Relaxed point defects in SrNb2Se4 (Pbcm)

Each is one defect in a periodic cell, named by the atoms that it adds and removes. Nearby atoms may have rearranged, and its site needn't be the most stable one. Unless it was free, the lattice is the bulk crystal's, which may come from another functional.

Se in place of one Nb atom (Nb31Se65Sr16, charge -2, atomic moments summing to 0.8 μB), relaxed in r2SCAN+rVV10:
112
Lattice="0 0 -14.0731 12.2124 0 -7.0366 0 -15.4817 0" pbc="T T T"
Nb 11.107 -11.648 -19.369
Se 9.201 -9.937 -19.358
Sr 11.194 -0.001 -19.369
Se 9.247 -5.541 -19.337
Nb 8.139 -11.592 -17.62
Se 12.198 -9.997 -17.625
Se 6.148 -5.514 -17.564
Nb 10.196 -3.861 -17.583
Se 6.143 -2.202 -17.596
Se 12.007 -13.276 -17.525
Nb 5.079 -11.59 -15.865
Se 9.078 -9.89 -15.871
Sr 7.225 -15.412 -15.815
Se 9.176 -13.224 -15.837
Nb 11.12 -11.556 -15.83
Sr 4.99 -7.781 -15.809
Sr 11.087 -7.718 -15.845
Se 9.136 -5.497 -15.819
Nb 7.172 -3.823 -15.816
Se 3.138 -2.203 -15.825
Se 9.24 -2.174 -15.83
Nb 1.876 -11.79 -14.164
Se 12.2 -13.254 -14.116
Se 6.11 -13.239 -14.097
Nb 8.144 -11.561 -14.117
Se 6.056 -9.948 -14.062
Se 0.053 -5.537 -14.07
Se 6.147 -5.504 -14.085
Nb 4.094 -3.875 -14.067
Nb 10.195 -3.844 -14.066
Se 0.048 -2.246 -14.06
Se 6.122 -2.188 -14.036
Se 2.235 -14.029 -12.452
Se 2.954 -10.171 -12.46
Se 9.255 -9.915 -12.363
Sr 7.228 -7.796 -12.372
Sr 11.09 -15.468 -12.317
Sr 4.889 -15.276 -12.295
Se 9.115 -13.212 -12.345
Nb 11.197 -11.603 -12.345
Sr 1.168 -7.786 -12.29
Se 3.156 -5.56 -12.304
Se 9.232 -5.524 -12.315
Nb 1.093 -3.898 -12.306
Nb 7.168 -3.869 -12.303
Se 3.069 -2.235 -12.309
Se 9.138 -2.202 -12.304
Se 4.45 -11.819 -11.473
Nb 1.91 -11.812 -10.681
Se 12.203 -13.264 -10.568
Nb 10.206 -3.861 -10.554
Se 0.045 -2.224 -10.568
Se 6.135 -2.182 -10.564
Se 6.316 -13.314 -10.467
Nb 8.245 -11.52 -10.532
Se 0.041 -5.522 -10.542
Se 6.147 -5.511 -10.542
Nb 4.101 -3.869 -10.546
Se 6.351 -9.672 -10.355
Sr 1.185 -15.427 -8.888
Se 2.978 -9.995 -8.94
Se 3.159 -13.291 -8.821
Se 9.203 -13.221 -8.812
Nb 5.166 -11.548 -8.844
Nb 11.138 -11.546 -8.843
Sr 4.949 -7.726 -8.766
Sr 11.123 -7.704 -8.807
Se 3.024 -5.506 -8.789
Se 9.142 -5.515 -8.8
Nb 1.069 -3.839 -8.789
Nb 7.178 -3.838 -8.797
Se 3.141 -2.193 -8.793
Se 9.265 -2.206 -8.787
Se 9.143 -9.88 -8.748
Sr 7.306 -0.002 -8.705
Se 11.974 -13.263 -7.159
Se 6.094 -13.239 -7.058
Nb 2.051 -11.616 -7.103
Se 0.026 -9.936 -7.066
Nb 8.144 -11.583 -7.039
Se 12.187 -9.974 -7.038
Se 6.082 -9.941 -7.005
Se 0.029 -5.506 -7.044
Se 6.15 -5.51 -7.04
Nb 4.088 -3.864 -7.028
Nb 10.204 -3.882 -7.027
Se 0.046 -2.187 -7.033
Se 6.144 -2.22 -7.012
Se 2.984 -13.281 -5.333
Se 9.061 -13.302 -5.296
Nb 5.055 -11.626 -5.3
Se 3.093 -9.962 -5.334
Sr 1.153 -7.755 -5.3
Sr 7.251 -7.755 -5.273
Se 3.136 -5.533 -5.274
Nb 1.07 -3.871 -5.275
Nb 7.187 -3.882 -5.261
Se 3.037 -2.213 -5.272
Se 9.16 -2.208 -5.279
Sr 4.976 0.001 -5.281
Nb 2.044 -11.616 -3.565
Se 6.074 -9.951 -3.557
Se 0.018 -9.925 -3.557
Se 6.098 -13.256 -3.546
Se 0.043 -5.514 -3.522
Nb 4.094 -3.866 -3.512
Se 0.051 -2.194 -3.51
Se 3.139 -13.283 -1.844
Se 3.046 -5.528 -1.762
Nb 1.079 -3.859 -1.758
Se 2.974 -10.011 -1.745
Sr 1.191 -15.42 -1.628

Se in place of one Nb atom (Nb31Se65Sr16, charge -4, atomic moments summing to 0.8 μB), relaxed in r2SCAN+rVV10:
112
Lattice="0 0 -14.0731 12.2124 0 -7.0366 0 -15.4817 0" pbc="T T T"
Nb 11.143 -11.524 -19.354
Se 9.171 -9.899 -19.354
Sr 11.172 -15.407 -19.348
Se 9.252 -5.541 -19.346
Se 9.192 -2.209 -19.347
Se 12.163 -13.118 -17.567
Nb 8.153 -11.566 -17.598
Se 12.118 -9.83 -17.575
Se 6.167 -5.496 -17.575
Nb 10.216 -3.879 -17.582
Se 6.17 -2.185 -17.595
Se 9.239 -13.239 -15.875
Nb 5.062 -11.536 -15.878
Sr 7.255 -15.386 -15.794
Se 3.093 -13.164 -15.797
Nb 11.137 -11.51 -15.828
Se 9.079 -9.865 -15.845
Sr 5.059 -7.752 -15.784
Sr 11.084 -7.688 -15.77
Se 9.153 -5.494 -15.817
Nb 7.202 -3.823 -15.824
Se 3.172 -2.213 -15.796
Se 9.269 -2.172 -15.838
Nb 8.162 -11.597 -14.161
Se 6.097 -13.231 -14.098
Nb 1.96 -11.445 -14.123
Se 6.094 -9.946 -14.076
Se 0.055 -5.549 -14.102
Se 6.226 -5.535 -14.083
Nb 4.146 -3.955 -14.089
Nb 10.228 -3.84 -14.068
Se 12.196 -9.92 -14.038
Se 0.064 -2.268 -14.025
Se 6.147 -2.214 -14.041
Sr 11.155 -15.442 -12.316
Sr 4.902 -15.332 -12.316
Se 1.984 -15.141 -12.322
Se 9.086 -13.259 -12.318
Se 3.094 -12.847 -12.321
Nb 11.182 -11.634 -12.319
Se 9.198 -9.997 -12.316
Se 3.146 -9.852 -12.322
Sr 7.224 -7.866 -12.32
Sr 1.135 -7.811 -12.316
Se 3.196 -5.644 -12.313
Se 9.273 -5.534 -12.311
Nb 1.12 -3.965 -12.31
Nb 7.217 -3.881 -12.31
Se 3.159 -2.417 -12.31
Se 9.174 -2.189 -12.312
Se 6.098 -9.954 -10.557
Se 12.194 -9.92 -10.597
Nb 10.229 -3.84 -10.552
Se 0.062 -2.269 -10.598
Se 6.144 -2.216 -10.581
Se 6.104 -13.232 -10.532
Nb 8.16 -11.598 -10.479
Nb 1.96 -11.447 -10.523
Se 0.055 -5.549 -10.524
Se 6.227 -5.537 -10.544
Nb 4.146 -3.959 -10.529
Sr 1.24 -15.405 -9.05
Sr 11.083 -7.691 -8.861
Sr 7.257 -15.388 -8.838
Se 3.096 -13.164 -8.844
Se 9.241 -13.238 -8.757
Nb 5.07 -11.537 -8.761
Nb 11.139 -11.51 -8.807
Se 3.005 -9.858 -8.758
Se 9.079 -9.869 -8.788
Sr 5.061 -7.752 -8.849
Se 9.156 -5.493 -8.805
Nb 1.1 -3.856 -8.795
Nb 7.201 -3.825 -8.797
Se 3.171 -2.216 -8.827
Se 9.268 -2.175 -8.783
Se 3.058 -5.548 -8.75
Se 0.003 -13.248 -7.094
Se 12.166 -13.117 -7.062
Se 12.117 -9.83 -7.057
Se 0.081 -2.17 -7.06
Se 6.099 -13.243 -7.043
Nb 2.043 -11.569 -7.048
Nb 8.148 -11.568 -7.04
Se 6.095 -9.919 -7.006
Se 0.067 -5.492 -7.023
Se 6.166 -5.497 -7.048
Nb 4.116 -3.85 -7.031
Nb 10.217 -3.879 -7.033
Se 6.169 -2.187 -7.03
Sr 5.009 -15.446 -5.275
Se 2.989 -13.258 -5.285
Se 9.118 -13.231 -5.28
Nb 5.076 -11.61 -5.284
Se 3.115 -9.941 -5.283
Sr 1.199 -7.759 -5.281
Sr 7.229 -7.738 -5.279
Se 3.157 -5.508 -5.273
Nb 7.204 -3.864 -5.273
Nb 1.096 -3.841 -5.273
Se 3.069 -2.186 -5.276
Se 6.095 -9.921 -3.555
Se 0.002 -13.249 -3.468
Se 6.099 -13.237 -3.516
Nb 2.041 -11.569 -3.523
Se 0.068 -5.491 -3.527
Nb 4.117 -3.849 -3.515
Se 0.08 -2.168 -3.491
Se 3.001 -9.857 -1.814
Se 3.058 -5.545 -1.799
Nb 1.1 -3.854 -1.751
Sr 1.237 -15.403 -1.508

Se in place of one Nb atom (Nb31Se65Sr16, charge -6, atomic moments summing to 0.7 μB), relaxed in r2SCAN+rVV10:
112
Lattice="0 0 -14.0731 12.2124 0 -7.0366 0 -15.4817 0" pbc="T T T"
Se 12.158 -5.558 -21.051
Sr 11.026 -15.439 -19.403
Nb 11.072 -11.639 -19.373
Se 9.221 -5.542 -19.337
Se 9.097 -2.217 -19.312
Se 12.176 -13.233 -17.598
Nb 8.161 -11.465 -17.629
Se 12.197 -9.969 -17.624
Se 6.146 -5.554 -17.598
Nb 10.166 -3.88 -17.565
Se 6.126 -2.307 -17.575
Se 12.205 -2.209 -17.598
Se 6.112 -13.046 -17.52
Se 4.37 -15.347 -15.901
Nb 5.013 -11.313 -15.898
Sr 7.233 -15.409 -15.801
Se 9.148 -13.148 -15.84
Nb 11.157 -11.55 -15.827
Se 9.128 -9.828 -15.83
Sr 5.072 -7.664 -15.828
Sr 11.173 -7.728 -15.832
Se 9.145 -5.551 -15.797
Nb 7.161 -3.898 -15.804
Se 9.204 -2.212 -15.807
Se 2.859 -12.571 -15.605
Se 6.061 -13.032 -14.151
Se 12.161 -13.269 -14.072
Nb 8.138 -11.481 -14.07
Se 6.111 -2.283 -14.053
Se 0.021 -2.219 -14.071
Se 12.202 -9.931 -14.047
Se 6.065 -9.828 -14.022
Se 6.137 -5.545 -14.021
Nb 4.042 -3.938 -14.046
Nb 10.168 -3.866 -14.037
Sr 4.834 -15.349 -12.679
Se 9.06 -13.253 -12.365
Sr 1.138 -7.89 -12.412
Se 2.961 -13.182 -12.316
Nb 11.141 -11.611 -12.31
Nb 5.067 -11.547 -12.255
Se 9.209 -9.912 -12.276
Se 3.078 -5.567 -12.263
Se 9.209 -5.53 -12.276
Nb 1.028 -3.894 -12.301
Nb 7.147 -3.888 -12.276
Se 3.009 -2.235 -12.317
Se 9.103 -2.192 -12.3
Sr 11.081 -15.445 -12.193
Se 3.156 -9.848 -12.172
Sr 7.231 -7.776 -12.241
Se 6.065 -13.284 -10.589
Nb 8.12 -11.614 -10.551
Se 6.064 -2.173 -10.588
Nb 2.067 -11.604 -10.487
Se 6.116 -9.944 -10.5
Se 12.099 -9.941 -10.536
Se 12.142 -5.561 -10.538
Se 0.018 -5.525 -10.54
Se 6.099 -5.501 -10.511
Nb 4.037 -3.864 -10.528
Nb 10.146 -3.841 -10.524
Sr 1.097 -15.402 -8.83
Sr 7.093 -15.419 -8.773
Se 3.098 -13.302 -8.757
Se 9.129 -13.299 -8.799
Nb 5.04 -11.607 -8.788
Nb 11.045 -11.59 -8.776
Se 2.974 -9.937 -8.76
Se 9.026 -9.921 -8.801
Sr 4.891 -7.736 -8.846
Se 2.975 -5.504 -8.766
Se 9.083 -5.491 -8.774
Nb 1.015 -3.838 -8.767
Nb 7.11 -3.805 -8.775
Se 3.077 -2.185 -8.77
Se 9.176 -2.153 -8.767
Sr 11.044 -7.789 -8.688
Nb 2.034 -11.614 -7.052
Se 6.082 -9.933 -7.072
Se 6.08 -5.512 -7.065
Se 6.054 -13.264 -6.978
Se 12.088 -13.328 -7.041
Nb 8.121 -11.6 -7.027
Se 0.01 -5.524 -6.998
Nb 4.034 -3.859 -7.009
Nb 10.146 -3.849 -7.012
Se 0.003 -2.192 -6.979
Se 6.07 -2.181 -6.96
Se 3.114 -9.885 -5.417
Sr 7.25 -7.751 -5.381
Nb 5.063 -11.541 -5.284
Se 9.226 -9.873 -5.34
Se 3.085 -5.56 -5.272
Nb 7.151 -3.913 -5.278
Se 9.01 -13.269 -5.224
Se 2.985 -13.208 -5.227
Nb 1.023 -3.891 -5.223
Se 3.012 -2.237 -5.21
Sr 1.147 -7.813 -5.128
Sr 4.904 -15.41 -4.884
Nb 2.036 -11.418 -3.59
Se 6.127 -9.792 -3.597
Se 0.009 -13.205 -3.473
Nb 4.045 -3.948 -3.476
Se 0.025 -2.212 -3.447
Se 2.943 -9.478 -2.044
Sr 1.473 -15.219 -1.672
Se 2.968 -5.621 -1.716
Nb 0.968 -3.972 -1.723
Se 2.985 -2.408 -1.728
Se 0.021 -10.021 -0.026

One interstitial Sr atom (Nb64Se128Sr33, charge +2), relaxed in r2SCAN+rVV10:
225
Lattice="-12.2124 0 -14.0731 -12.2124 0 14.0731 -12.2124 15.4817 0" pbc="T T T"
Se -15.341 2.196 -12.338
Se -15.216 5.522 -12.311
Sr -17.177 7.718 -12.313
Se -21.326 9.92 -12.313
Se -21.42 13.245 -12.307
Sr -25.568 15.451 -12.334
Nb -16.307 3.868 -10.589
Se -18.353 5.528 -10.572
Nb -20.351 11.583 -10.561
Se -24.403 13.283 -10.558
Se -12.226 2.187 -10.543
Se -18.297 9.936 -10.541
Sr -10.884 0.023 -8.862
Se -15.305 2.178 -8.868
Nb -13.273 3.836 -8.782
Nb -19.377 3.881 -8.805
Se -15.338 5.494 -8.789
Sr -19.46 7.759 -8.784
Se -21.425 9.948 -8.794
Nb -23.374 11.642 -8.795
Nb -17.265 11.611 -8.789
Se -21.267 13.245 -8.796
Sr -14.196 0.048 -7.115
Nb -26.451 11.678 -7.057
Se -18.368 2.194 -7.046
Se -12.148 2.179 -7.037
Nb -16.297 3.819 -7.039
Nb -10.155 3.876 -7.031
Se -18.329 5.494 -7.027
Se -12.246 5.481 -7.019
Se -18.292 9.934 -7.038
Se -24.425 9.994 -7.041
Nb -20.342 11.586 -7.031
Se -18.294 13.245 -7.025
Se -24.363 13.31 -7.023
Se -15.328 2.133 -5.277
Se -21.456 2.194 -5.275
Se -9.185 2.214 -5.273
Nb -19.382 3.833 -5.276
Nb -13.247 3.787 -5.276
Se -15.221 5.449 -5.275
Se -21.332 5.518 -5.275
Se -9.108 5.534 -5.274
Sr -23.305 7.719 -5.278
Sr -17.159 7.694 -5.278
Sr -11.083 7.709 -5.277
Se -21.32 9.928 -5.28
Se -15.193 9.921 -5.28
Se -27.398 10.023 -5.28
Nb -23.368 11.613 -5.279
Nb -17.26 11.571 -5.28
Se -15.306 13.245 -5.281
Se -27.476 13.339 -5.28
Se -21.384 13.25 -5.281
Sr -31.712 15.45 -5.277
Sr -19.428 15.46 -5.278
Se -18.367 2.193 -3.506
Se -12.148 2.18 -3.513
Se -6.11 2.238 -3.512
Nb -16.296 3.817 -3.511
Nb -22.39 3.868 -3.512
Nb -10.155 3.877 -3.517
Se -24.436 5.527 -3.519
Se -18.327 5.493 -3.525
Se -12.245 5.481 -3.533
Se -18.293 9.934 -3.52
Se -12.195 9.946 -3.51
Se -24.426 9.994 -3.515
Nb -20.343 11.586 -3.529
Nb -14.249 11.596 -3.522
Nb -26.451 11.677 -3.502
Se -18.294 13.245 -3.534
Se -30.53 13.29 -3.519
Se -24.364 13.311 -3.534
Sr -14.197 0.049 -3.441
Sr -4.959 0.02 -1.774
Se -9.068 2.256 -1.761
Nb -13.271 3.834 -1.767
Nb -25.476 3.894 -1.756
Nb -7.135 3.926 -1.769
Se -21.439 5.534 -1.751
Se -15.338 5.492 -1.763
Se -9.226 5.559 -1.759
Sr -13.361 7.746 -1.77
Sr -25.565 7.774 -1.758
Sr -19.462 7.758 -1.771
Se -21.427 9.949 -1.766
Se -15.306 9.946 -1.761
Se -27.521 10.005 -1.769
Nb -29.512 11.646 -1.753
Nb -23.376 11.643 -1.763
Nb -17.266 11.611 -1.77
Nb -11.165 11.626 -1.764
Se -21.269 13.246 -1.765
Se -15.204 13.27 -1.77
Sr -10.885 0.024 -1.692
Se -21.34 2.214 -1.747
Se -15.303 2.176 -1.683
Nb -19.377 3.88 -1.746
Se -27.484 13.325 -1.706
Sr -17.466 0.026 -1.623
Se -24.445 2.216 -0.008
Se -12.224 2.186 -0.006
Se -6.12 2.239 -0.029
Nb -22.393 3.869 0.013
Nb -16.306 3.867 0.037
Nb -10.182 3.871 -0.01
Nb -4.068 3.885 -0.005
Se -24.449 5.518 0.017
Se -18.353 5.526 0.019
Se -12.25 5.494 -0.015
Se -6.115 5.552 -0.001
Se -18.3 9.937 -0.017
Se -30.521 9.953 -0.006
Se -24.419 9.971 -0.017
Se -12.201 9.954 -0.014
Nb -32.59 11.592 0.004
Nb -26.464 11.631 0.009
Nb -20.352 11.584 0
Nb -14.253 11.604 -0.007
Se -18.301 13.243 -0.012
Se -24.406 13.285 -0.002
Se -12.2 13.257 0.001
Se -18.381 2.243 0.062
Se -30.557 13.236 0.059
Se -9.231 2.205 1.744
Nb -7.176 3.875 1.726
Se -9.141 5.53 1.747
Sr -11.111 7.712 1.746
Nb -17.269 11.574 1.741
Se -21.422 13.246 1.745
Se -15.321 13.259 1.734
Sr -19.485 15.456 1.669
Se -21.444 2.204 1.779
Se -15.34 2.195 1.788
Nb -25.48 3.837 1.768
Nb -13.267 3.836 1.754
Nb -19.389 3.874 1.796
Se -21.354 5.529 1.776
Se -15.217 5.521 1.76
Sr -23.324 7.713 1.77
Sr -17.179 7.718 1.757
Se -27.404 9.937 1.75
Se -21.328 9.921 1.753
Se -15.193 9.938 1.763
Nb -29.48 11.574 1.772
Nb -23.386 11.589 1.752
Nb -11.172 11.588 1.761
Se -27.532 13.259 1.778
Sr -31.696 15.455 1.848
Sr -25.567 15.451 1.777
Se -12.232 2.216 3.529
Se -6.169 2.245 3.46
Nb -22.394 3.87 3.535
Nb -16.28 3.884 3.529
Nb -10.181 3.87 3.511
Se -24.462 5.492 3.537
Se -12.237 5.519 3.504
Se -18.328 5.551 3.522
Se -24.414 9.954 3.529
Se -18.311 9.953 3.522
Se -12.206 9.971 3.533
Nb -26.465 11.604 3.52
Nb -20.379 11.592 3.508
Nb -14.252 11.631 3.505
Se -30.511 13.243 3.526
Se -18.345 13.236 3.454
Se -24.412 13.257 3.513
Se -18.333 2.238 3.552
Sr -5.256 0.026 5.14
Se -15.274 13.326 5.219
Sr -17.171 0.019 5.292
Sr -11.09 0.017 5.285
Se -15.225 2.231 5.286
Se -9.127 2.216 5.27
Se -21.279 2.256 5.288
Nb -19.347 3.925 5.292
Nb -13.263 3.894 5.278
Se -9.226 5.535 5.274
Se -21.439 5.558 5.282
Se -15.323 5.554 5.281
Sr -25.573 7.746 5.289
Sr -19.452 7.778 5.299
Sr -13.353 7.774 5.277
Se -27.518 9.947 5.274
Se -21.421 9.957 5.285
Se -15.309 10.006 5.284
Nb -23.378 11.626 5.278
Nb -17.301 11.646 5.266
Se -27.415 13.269 5.283
Se -21.314 13.28 5.267
Se -18.321 2.238 7.035
Se -12.233 2.22 7.03
Nb -16.272 3.888 7.044
Nb -10.177 3.868 7.036
Se -12.225 5.527 7.04
Se -24.407 9.946 7.026
Se -18.292 9.988 7.043
Nb -26.461 11.596 7.035
Nb -20.361 11.618 7.036
Se -24.415 13.254 7.045
Se -18.319 13.289 7.034
Se -18.316 5.553 7.058
Se -15.325 2.211 8.798
Nb -19.351 3.874 8.798
Nb -13.256 3.858 8.798
Se -15.205 5.535 8.798
Sr -17.137 7.748 8.795
Se -21.306 9.938 8.793
Nb -23.382 11.58 8.793
Nb -17.261 11.646 8.794
Se -21.434 13.257 8.793
Sr -25.569 15.456 8.795
Se -18.315 5.553 10.536
Se -18.292 9.988 10.546
Nb -20.361 11.618 10.55
Se -24.414 13.254 10.542
Se -12.234 2.22 10.565
Nb -16.272 3.888 10.553
Sr -11.09 0.017 12.306
Se -15.226 2.231 12.31
Se -15.323 5.555 12.314
Sr -19.45 7.778 12.294
Se -21.42 9.956 12.301
Se -21.313 13.28 12.319

One Sr vacancy (Nb64Se128Sr31, charge -2), relaxed in r2SCAN+rVV10:
223
Lattice="-12.2124 0 -14.0731 -12.2124 0 14.0731 -12.2124 15.4817 0" pbc="T T T"
Se -15.353 2.211 -12.315
Se -15.226 5.528 -12.314
Sr -17.178 7.725 -12.314
Se -21.308 9.943 -12.313
Se -21.416 13.267 -12.314
Sr -25.604 15.455 -12.315
Nb -16.302 3.883 -10.552
Se -18.336 5.565 -10.559
Nb -20.355 11.618 -10.556
Se -24.417 13.27 -10.565
Se -12.245 2.209 -10.549
Se -18.3 9.965 -10.544
Sr -11.089 0.024 -8.798
Se -15.258 2.207 -8.801
Nb -19.358 3.908 -8.809
Nb -13.28 3.879 -8.794
Se -15.332 5.545 -8.791
Sr -19.459 7.769 -8.786
Se -21.415 9.969 -8.797
Nb -23.376 11.639 -8.797
Nb -17.264 11.638 -8.792
Se -21.307 13.292 -8.795
Se -18.329 2.213 -7.073
Se -12.238 2.211 -7.041
Nb -16.283 3.872 -7.035
Nb -10.179 3.862 -7.034
Se -18.333 5.53 -7.027
Se -12.235 5.515 -7.029
Se -24.412 9.964 -7.047
Se -18.298 9.964 -7.039
Nb -26.469 11.62 -7.045
Nb -20.355 11.616 -7.037
Se -24.413 13.271 -7.03
Se -18.3 13.27 -7.021
Se -21.435 2.192 -5.288
Se -15.333 2.195 -5.276
Se -9.222 2.193 -5.268
Nb -19.368 3.845 -5.289
Nb -13.264 3.844 -5.27
Se -21.33 5.517 -5.276
Se -15.223 5.517 -5.272
Se -9.117 5.518 -5.28
Sr -23.291 7.714 -5.28
Sr -17.178 7.719 -5.275
Sr -11.079 7.714 -5.274
Se -27.413 9.947 -5.281
Se -21.309 9.938 -5.283
Se -15.201 9.947 -5.272
Nb -23.374 11.595 -5.278
Nb -17.27 11.596 -5.267
Se -27.522 13.265 -5.281
Se -21.409 13.264 -5.271
Se -15.31 13.265 -5.274
Sr -31.646 15.456 -5.315
Sr -25.562 15.458 -5.266
Sr -19.433 15.457 -5.241
Se -18.339 2.211 -3.519
Se -12.222 2.21 -3.497
Se -6.117 2.214 -3.483
Nb -22.391 3.862 -3.521
Nb -16.283 3.865 -3.516
Nb -10.177 3.876 -3.516
Se -24.447 5.514 -3.528
Se -18.339 5.516 -3.53
Se -12.233 5.524 -3.523
Se -24.41 9.958 -3.515
Se -18.299 9.953 -3.506
Se -12.2 9.964 -3.507
Nb -26.458 11.617 -3.52
Nb -20.353 11.602 -3.518
Nb -14.257 11.62 -3.51
Se -30.512 13.27 -3.534
Se -24.397 13.271 -3.519
Se -18.3 13.265 -3.494
Sr -17.181 0.024 -1.767
Se -21.334 2.211 -1.762
Se -15.221 2.216 -1.757
Nb -25.493 3.879 -1.761
Nb -19.373 3.882 -1.762
Nb -13.262 3.889 -1.755
Se -21.442 5.533 -1.76
Se -15.333 5.539 -1.756
Se -9.227 5.551 -1.756
Sr -25.557 7.765 -1.758
Sr -19.46 7.757 -1.764
Sr -13.352 7.765 -1.754
Se -21.42 9.941 -1.77
Se -27.515 9.967 -1.76
Se -15.31 9.961 -1.757
Nb -29.477 11.637 -1.763
Nb -23.369 11.623 -1.762
Nb -11.163 11.639 -1.759
Se -27.407 13.29 -1.758
Sr -11.02 0.022 -1.72
Se -9.106 2.243 -1.75
Nb -7.146 3.908 -1.746
Nb -17.284 11.62 -1.731
Se -21.293 13.259 -1.743
Se -15.232 13.293 -1.746
Sr -5.088 0.017 -1.565
Se -24.457 2.21 -0.007
Se -18.339 2.209 -0.01
Se -12.215 2.218 -0.002
Se -6.16 2.258 0.043
Nb -22.395 3.859 -0.002
Nb -16.285 3.863 0.002
Nb -10.163 3.875 0.025
Nb -4.091 3.884 -0.003
Se -24.449 5.514 0.001
Se -18.342 5.514 0.007
Se -12.23 5.523 0.009
Se -6.123 5.565 0.002
Se -18.305 9.917 -0.007
Se -30.512 9.965 -0.009
Se -24.402 9.958 -0.002
Se -12.195 9.964 -0.009
Nb -32.568 11.618 0
Nb -26.454 11.615 0
Nb -20.359 11.577 0.012
Nb -14.255 11.61 0
Se -30.511 13.27 0.006
Se -24.384 13.259 0.015
Se -12.205 13.269 0.01
Se -18.341 13.223 0.066
Se -21.444 2.187 1.758
Se -15.327 2.188 1.758
Se -9.16 2.191 1.758
Nb -25.485 3.849 1.759
Nb -19.376 3.84 1.759
Nb -13.263 3.847 1.759
Nb -7.168 3.896 1.759
Se -21.339 5.51 1.758
Se -15.225 5.512 1.759
Se -9.128 5.559 1.758
Sr -23.307 7.706 1.759
Sr -17.179 7.707 1.759
Sr -11.095 7.725 1.759
Se -27.409 9.946 1.76
Se -21.307 9.894 1.759
Se -15.187 9.921 1.76
Nb -29.477 11.598 1.759
Nb -23.328 11.591 1.759
Nb -17.275 11.552 1.759
Nb -11.163 11.596 1.759
Se -15.333 13.247 1.759
Se -27.511 13.267 1.759
Se -21.338 13.267 1.759
Sr -31.667 15.456 1.758
Sr -25.535 15.455 1.758
Se -18.34 2.209 3.527
Se -12.215 2.217 3.519
Se -6.16 2.258 3.474
Nb -22.395 3.859 3.519
Nb -16.285 3.862 3.516
Nb -10.163 3.875 3.493
Se -24.449 5.514 3.516
Se -18.342 5.514 3.51
Se -12.229 5.523 3.507
Se -18.305 9.917 3.526
Se -24.402 9.959 3.521
Se -12.195 9.964 3.529
Nb -26.454 11.615 3.518
Nb -20.359 11.577 3.506
Nb -14.255 11.61 3.517
Se -18.341 13.223 3.452
Se -30.51 13.27 3.512
Se -24.384 13.259 3.503
Sr -5.088 0.017 5.084
Sr -11.02 0.021 5.239
Nb -17.284 11.622 5.249
Sr -17.181 0.024 5.286
Se -21.334 2.211 5.28
Se -15.22 2.215 5.274
Se -9.106 2.242 5.268
Nb -19.373 3.882 5.28
Nb -13.262 3.889 5.273
Se -21.441 5.533 5.277
Se -15.333 5.539 5.272
Se -9.227 5.551 5.273
Sr -25.558 7.765 5.275
Sr -19.459 7.757 5.281
Sr -13.351 7.765 5.272
Se -21.42 9.941 5.289
Se -27.516 9.967 5.279
Se -15.31 9.961 5.276
Nb -23.37 11.622 5.28
Se -27.407 13.29 5.277
Se -21.293 13.258 5.262
Se -15.231 13.292 5.264
Se -18.338 2.211 7.037
Se -12.222 2.21 7.016
Nb -16.283 3.866 7.033
Nb -10.177 3.876 7.034
Se -18.338 5.516 7.046
Se -12.233 5.524 7.04
Se -24.41 9.957 7.035
Se -18.298 9.953 7.025
Nb -26.458 11.617 7.038
Nb -20.353 11.601 7.036
Se -24.398 13.27 7.037
Se -18.3 13.264 7.012
Se -15.332 2.195 8.793
Nb -19.368 3.845 8.806
Nb -13.264 3.844 8.788
Se -15.223 5.517 8.789
Sr -17.178 7.719 8.792
Se -21.31 9.937 8.802
Nb -23.375 11.595 8.796
Nb -17.27 11.596 8.784
Se -21.409 13.263 8.789
Sr -25.562 15.457 8.784
Se -18.333 5.53 10.543
Se -24.412 13.271 10.548
Se -12.238 2.211 10.559
Nb -16.283 3.872 10.553
Se -18.298 9.964 10.558
Nb -20.355 11.616 10.555
Sr -11.089 0.023 12.317
Se -15.258 2.208 12.318
Se -15.332 5.545 12.308
Sr -19.459 7.769 12.303
Se -21.415 9.969 12.316
Se -21.307 13.291 12.314
